Relaxed structures from a DFT study of HCl adsorbed on Si(100)-(2×1), with one Br on each dimer atom

They can include metastable forms and reference structures, such as a clean host or a free molecule. Learned potentials proposed many of the starting structures, and made any amorphous part.

A slab (Br8ClH17Si56), relaxed in r2SCAN+rVV10 with the first 32 atoms held:
82
Lattice="10.8715 0 0 0 10.8715 0 0 0 28" pbc="T T F"
H 0.806 0.806 5.004
H 6.24 0.804 5
H 1.912 1.912 5.004
H 7.349 1.914 5
H 3.524 3.524 5.004
H 8.958 3.522 5
H 4.63 4.63 5.004
H 10.067 4.632 5
H 0.804 6.24 5
H 6.242 6.242 5.004
H 1.914 7.349 5
H 7.348 7.348 5.004
H 3.522 8.958 5
H 8.959 8.959 5.004
H 4.632 10.067 5
H 10.066 10.066 5.004
Si 0 0 5.927
Si 5.436 0 5.927
Si 2.718 2.718 5.927
Si 8.154 2.718 5.927
Si 0 5.436 5.927
Si 5.436 5.436 5.927
Si 2.718 8.154 5.927
Si 8.154 8.154 5.927
Si 4.077 1.359 7.286
Si 9.513 1.359 7.286
Si 1.359 4.077 7.286
Si 6.795 4.077 7.286
Si 4.077 6.795 7.286
Si 9.513 6.795 7.286
Si 1.359 9.513 7.286
Si 6.795 9.513 7.286
Si 8.132 0.022 8.643
Si 5.458 2.696 8.642
Si 10.85 2.74 8.643
Si 8.176 5.414 8.642
Si 2.696 5.458 8.643
Si 0.022 8.132 8.643
Si 5.414 8.176 8.643
Si 2.74 10.85 8.643
Si 1.359 1.359 9.922
Si 4.077 4.077 9.921
Si 6.795 6.795 9.921
Si 9.513 9.513 9.922
Si 6.795 1.359 10.078
Si 9.513 4.077 10.077
Si 1.359 6.795 10.078
Si 4.077 9.513 10.078
Si 0 0 11.244
Si 2.718 2.718 11.243
Si 5.436 5.436 11.242
Si 8.154 8.154 11.243
Si 5.436 0 11.474
Si 8.153 2.719 11.475
Si 0 5.436 11.474
Si 2.719 8.153 11.475
Si 9.578 1.294 12.724
Si 4.012 1.426 12.724
Si 1.425 4.012 12.723
Si 6.729 4.143 12.725
Si 4.143 6.729 12.723
Si 9.446 6.86 12.724
Si 6.86 9.447 12.723
Si 1.294 9.578 12.726
Si 2.212 0.508 13.93
Si 0.503 2.216 13.934
Si 4.931 3.224 13.935
Si 3.222 4.931 13.933
Si 7.649 5.941 13.935
Si 5.941 7.649 13.933
Si 10.364 8.66 13.93
Si 8.656 10.369 13.934
Br 2.729 0.007 16.036
Br 8.14 0.01 16.031
Br 5.446 2.709 16.032
Br 10.862 2.732 16.031
Br 2.712 5.449 16.033
Br 8.164 5.426 16.032
Br 10.865 8.143 16.037
Br 5.423 8.16 16.033
H 2.578 8.297 17.417
Cl 2.735 8.138 18.681

A slab (Br8ClH17Si56), relaxed in r2SCAN+rVV10 with the first 32 atoms held:
82
Lattice="10.8715 0 0 0 10.8715 0 0 0 28" pbc="T T F"
H 0.806 0.806 5.004
H 6.24 0.804 5
H 1.912 1.912 5.004
H 7.349 1.914 5
H 3.524 3.524 5.004
H 8.958 3.522 5
H 4.63 4.63 5.004
H 10.067 4.632 5
H 0.804 6.24 5
H 6.242 6.242 5.004
H 1.914 7.349 5
H 7.348 7.348 5.004
H 3.522 8.958 5
H 8.959 8.959 5.004
H 4.632 10.067 5
H 10.066 10.066 5.004
Si 0 0 5.927
Si 5.436 0 5.927
Si 2.718 2.718 5.927
Si 8.154 2.718 5.927
Si 0 5.436 5.927
Si 5.436 5.436 5.927
Si 2.718 8.154 5.927
Si 8.154 8.154 5.927
Si 4.077 1.359 7.286
Si 9.513 1.359 7.286
Si 1.359 4.077 7.286
Si 6.795 4.077 7.286
Si 4.077 6.795 7.286
Si 9.513 6.795 7.286
Si 1.359 9.513 7.286
Si 6.795 9.513 7.286
Si 8.132 0.022 8.643
Si 5.458 2.696 8.643
Si 10.85 2.74 8.643
Si 8.176 5.414 8.643
Si 2.696 5.458 8.643
Si 0.022 8.132 8.643
Si 5.414 8.176 8.643
Si 2.74 10.85 8.643
Si 1.359 1.359 9.922
Si 4.077 4.077 9.921
Si 6.795 6.795 9.921
Si 9.513 9.513 9.922
Si 6.795 1.359 10.078
Si 9.513 4.077 10.077
Si 1.359 6.795 10.078
Si 4.077 9.513 10.077
Si 0 0 11.244
Si 2.718 2.718 11.243
Si 5.436 5.436 11.242
Si 8.154 8.154 11.243
Si 5.435 0 11.475
Si 8.155 2.717 11.475
Si 0 5.435 11.475
Si 2.717 8.155 11.475
Si 9.579 1.293 12.726
Si 4.011 1.424 12.725
Si 1.424 4.011 12.725
Si 6.728 4.141 12.722
Si 4.14 6.728 12.722
Si 9.449 6.862 12.724
Si 6.862 9.449 12.724
Si 1.293 9.579 12.726
Si 2.213 0.505 13.936
Si 0.504 2.214 13.936
Si 4.931 3.222 13.933
Si 3.222 4.931 13.933
Si 7.648 5.941 13.927
Si 5.94 7.648 13.927
Si 10.367 8.659 13.937
Si 8.659 10.368 13.936
Br 8.137 0.013 16.031
Br 5.443 2.724 16.035
Br 10.859 2.737 16.03
Br 2.724 5.444 16.035
Br 8.153 5.431 16.034
Br 0.013 8.137 16.031
Br 5.431 8.155 16.034
Br 2.735 10.86 16.031
H 5.682 5.698 17.67
Cl 5.455 5.447 18.909

A slab (Br8ClH17Si56), relaxed in r2SCAN+rVV10 with the first 32 atoms held:
82
Lattice="10.8715 0 0 0 10.8715 0 0 0 28" pbc="T T F"
H 0.806 0.806 5.004
H 6.24 0.804 5
H 1.912 1.912 5.004
H 7.349 1.914 5
H 3.524 3.524 5.004
H 8.958 3.522 5
H 4.63 4.63 5.004
H 10.067 4.632 5
H 0.804 6.24 5
H 6.242 6.242 5.004
H 1.914 7.349 5
H 7.348 7.348 5.004
H 3.522 8.958 5
H 8.959 8.959 5.004
H 4.632 10.067 5
H 10.066 10.066 5.004
Si 0 0 5.927
Si 5.436 0 5.927
Si 2.718 2.718 5.927
Si 8.154 2.718 5.927
Si 0 5.436 5.927
Si 5.436 5.436 5.927
Si 2.718 8.154 5.927
Si 8.154 8.154 5.927
Si 4.077 1.359 7.286
Si 9.513 1.359 7.286
Si 1.359 4.077 7.286
Si 6.795 4.077 7.286
Si 4.077 6.795 7.286
Si 9.513 6.795 7.286
Si 1.359 9.513 7.286
Si 6.795 9.513 7.286
Si 8.132 0.022 8.643
Si 5.458 2.696 8.643
Si 10.85 2.74 8.643
Si 8.176 5.414 8.643
Si 2.696 5.458 8.643
Si 0.022 8.132 8.643
Si 5.414 8.176 8.643
Si 2.74 10.85 8.643
Si 1.359 1.359 9.922
Si 4.077 4.077 9.921
Si 6.795 6.795 9.921
Si 9.513 9.513 9.922
Si 6.795 1.359 10.077
Si 9.513 4.077 10.077
Si 1.359 6.795 10.078
Si 4.077 9.513 10.077
Si 0 0 11.244
Si 2.718 2.718 11.244
Si 5.436 5.436 11.242
Si 8.154 8.154 11.243
Si 5.436 0 11.475
Si 8.155 2.717 11.474
Si 0.001 5.435 11.475
Si 2.717 8.155 11.475
Si 9.579 1.293 12.726
Si 4.011 1.424 12.725
Si 1.424 4.01 12.725
Si 6.728 4.14 12.722
Si 4.141 6.728 12.723
Si 9.45 6.862 12.724
Si 6.862 9.449 12.724
Si 1.293 9.579 12.725
Si 2.214 0.504 13.936
Si 0.505 2.213 13.936
Si 4.931 3.222 13.933
Si 3.222 4.93 13.933
Si 7.649 5.94 13.926
Si 5.941 7.648 13.927
Si 10.368 8.659 13.936
Si 8.659 10.367 13.936
Br 8.137 0.013 16.031
Br 5.444 2.724 16.035
Br 10.861 2.734 16.031
Br 2.725 5.444 16.035
Br 8.157 5.429 16.033
Br 0.013 8.137 16.031
Br 5.432 8.152 16.035
Br 2.737 10.858 16.03
H 5.733 5.678 17.672
Cl 5.464 5.456 18.908
